Relaxed structures from a DFT study of the aqueous equilibrium [Pt(OH)(H2O)3]⁺ ⇌ [Pt(OH)2(H2O)2] + H⁺

They can include metastable forms and fragments. Learned potentials proposed many of the starting structures.

A dissolved species (7 H, 4 O and 1 Pt atoms, charge +1, singlet), relaxed in B3LYP-D4 in a continuum of water:
12
pbc="F F F"
Pt 0.136 0.008 -0.117
O 1.03 1.129 -1.474
O -0.737 -1.264 1.321
O -0.062 -1.474 -1.516
O 0.333 1.502 1.268
H -0.524 1.912 1.491
H -0.446 -1.069 2.229
H 0.354 1.722 -1.838
H 0.39 -2.299 -1.259
H 0.889 2.223 0.915
H 0.346 -1.195 -2.358
H -1.709 -1.195 1.337

A dissolved species (7 H, 4 O and 1 Pt atoms, charge +1, singlet), relaxed in B3LYP-D4 in a continuum of water:
12
pbc="F F F"
Pt 0.035 -0.1 -0.143
O -1.902 -0.414 0.44
O 1.969 0.222 -0.733
O -0.463 -0.415 -2.027
O 0.634 0.156 1.863
H 2.041 0.142 -1.703
H -2.428 -0.768 -0.303
H 0.61 1.09 2.139
H -0.803 0.427 -2.37
H -2.344 0.415 0.704
H 2.586 -0.437 -0.363
H 0.065 -0.317 2.496

A dissolved species (7 H, 4 O and 1 Pt atoms, charge +1, singlet), relaxed in B3LYP-D4 in a continuum of water:
12
pbc="F F F"
Pt 0.233 -0.041 -0.082
O 1.163 1.041 -1.446
O -0.683 -1.266 1.37
O 0.088 -1.565 -1.443
O 0.458 1.467 1.285
H -0.394 1.882 1.518
H -0.361 -1.087 2.272
H 0.492 1.61 -1.858
H 0.481 -1.282 -2.292
H 1.008 2.183 0.91
H -0.837 -1.8 -1.643
H -1.648 -1.14 1.408

A dissolved species with 12 outer waters (31 H, 16 O and 1 Pt atoms, charge +1, singlet), relaxed in B3LYP-D4 in a continuum of water:
48
pbc="F F F"
Pt 1.119 -0.239 0.018
O 1.979 0.69 -1.542
O 0.196 -1.241 1.59
O 0.981 -1.987 -1.045
O 1.188 1.475 1.139
H 0.46 2.091 0.821
H 0.337 -0.751 2.449
H 1.308 1.319 -1.882
H 1.45 -1.895 -1.926
H 2.07 1.976 1.1
H 0.009 -2.13 -1.253
H -0.799 -1.198 1.4
O -0.845 2.838 0.174
H -0.695 2.699 -0.801
H -0.902 3.796 0.306
O -2.33 -1.208 0.974
H -2.693 -0.289 1.053
H -2.764 -1.801 1.634
O -0.276 2.208 -2.375
H -0.841 1.45 -2.683
H -0.305 2.868 -3.083
O -2.994 -3.123 2.792
H -2.09 -3.508 2.69
H -3.601 -3.817 2.491
O -1.741 0.075 -3.179
H -2.678 0.283 -3.312
H -1.734 -0.7 -2.569
O -1.624 -2.088 -1.462
H -1.989 -1.82 -0.576
H -2.078 -2.907 -1.712
O 3.482 2.709 1.152
H 3.382 3.673 1.118
H 3.906 2.453 0.288
O 0.746 0.346 3.658
H 0.917 1.012 2.959
H -0.018 0.683 4.152
O -0.346 -3.908 2.452
H 0.009 -3.069 2.09
H -0.209 -4.56 1.748
O 4.374 1.733 -1.184
H 4.536 2.377 -1.889
H 3.464 1.351 -1.374
O -3.085 1.395 0.989
H -3.349 1.754 1.85
H -2.3 1.929 0.72
O 2.335 -1.305 -3.219
H 1.786 -1.208 -4.012
H 2.255 -0.433 -2.728

A dissolved species with 12 outer waters (31 H, 16 O and 1 Pt atoms, charge +1, singlet), relaxed in B3LYP-D4 in a continuum of water:
48
pbc="F F F"
Pt 0.644 -1.244 0.359
O 1.809 -0.029 -0.728
O -0.551 -2.581 1.414
O 0.134 -2.24 -1.355
O 1.172 -0.295 2.096
H 0.7 0.585 2.182
H -0.329 -2.558 2.387
H 1.711 0.891 -0.401
H 0.306 -1.656 -2.133
H 2.171 -0.122 2.161
H -0.87 -2.425 -1.394
H -1.512 -2.321 1.336
O -3.06 -1.741 1.006
H -3.8 -1.892 1.613
H -2.918 -0.765 0.954
O 0.314 -2.245 3.916
H -0.348 -1.973 4.571
H 0.693 -1.412 3.568
O 3.746 0.018 2.299
H 4.011 0.934 2.475
H 4.087 -0.186 1.387
O -2.423 -2.525 -1.593
H -2.799 -2.288 -0.717
H -2.499 -1.708 -2.148
O -2.046 0.757 0.606
H -1.274 0.237 0.295
H -2.336 1.268 -0.192
O 4.339 -0.662 -0.248
H 3.403 -0.42 -0.515
H 4.914 -0.06 -0.744
O -0.193 1.98 2.15
H -0.459 2.417 2.973
H -1.02 1.675 1.696
O 0.642 -0.094 -3.048
H 1.206 0.008 -2.213
H 1.256 -0.201 -3.79
O -0.088 2.632 -2.383
H 0.427 2.702 -1.547
H 0.153 1.753 -2.741
O -2.226 -0.3 -3.166
H -1.249 -0.231 -3.18
H -2.513 0.518 -2.704
O -2.628 2.058 -1.709
H -3.25 2.79 -1.832
H -1.727 2.401 -1.964
O 1.363 2.66 -0.004
H 2.067 3.302 0.169
H 0.845 2.588 0.83

A dissolved species with 12 outer waters (31 H, 16 O and 1 Pt atoms, charge +1, singlet), relaxed in B3LYP-D4 in a continuum of water:
48
pbc="F F F"
Pt 0.43 -1.146 -0.3
O 1.194 0.33 -1.443
O -0.428 -2.624 0.858
O 0.428 -2.456 -1.855
O 0.567 0.102 1.334
H -0.313 0.26 1.794
H 0.097 -2.797 1.693
H 1.28 0.03 -2.361
H 1.353 -2.484 -2.244
H 0.886 1.009 1.055
H -0.245 -2.209 -2.565
H -1.347 -2.293 1.095
O 1.35 2.383 0.234
H 2.234 2.724 0.434
H 1.437 1.819 -0.576
O -2.819 -1.52 1.143
H -2.573 -0.687 1.602
H -2.941 -1.247 0.203
O -3.013 -0.659 -1.524
H -3.912 -0.406 -1.782
H -2.479 0.184 -1.551
O -1.422 1.51 -1.688
H -1.499 2.056 -0.872
H -0.514 1.135 -1.641
O 3.768 -0.533 -0.704
H 2.92 -0.086 -0.935
H 3.632 -0.812 0.225
O 1.213 -3.133 2.883
H 0.896 -2.904 3.771
H 1.942 -2.495 2.698
O -1.775 0.787 2.316
H -1.844 1.008 3.258
H -1.755 1.651 1.824
O -1.534 -1.884 -3.487
H -2.145 -1.45 -2.839
H -1.358 -1.209 -4.161
O -1.371 2.915 0.719
H -1.7 3.841 0.806
H -0.394 2.964 0.655
O 2.995 -2.527 -2.494
H 3.275 -2.225 -3.371
H 3.36 -1.86 -1.86
O -2.41 5.453 0.941
H -2.173 6.024 0.194
H -2.106 5.939 1.724
O 3.013 -1.159 2.067
H 2.231 -0.575 1.981
H 3.571 -0.745 2.743
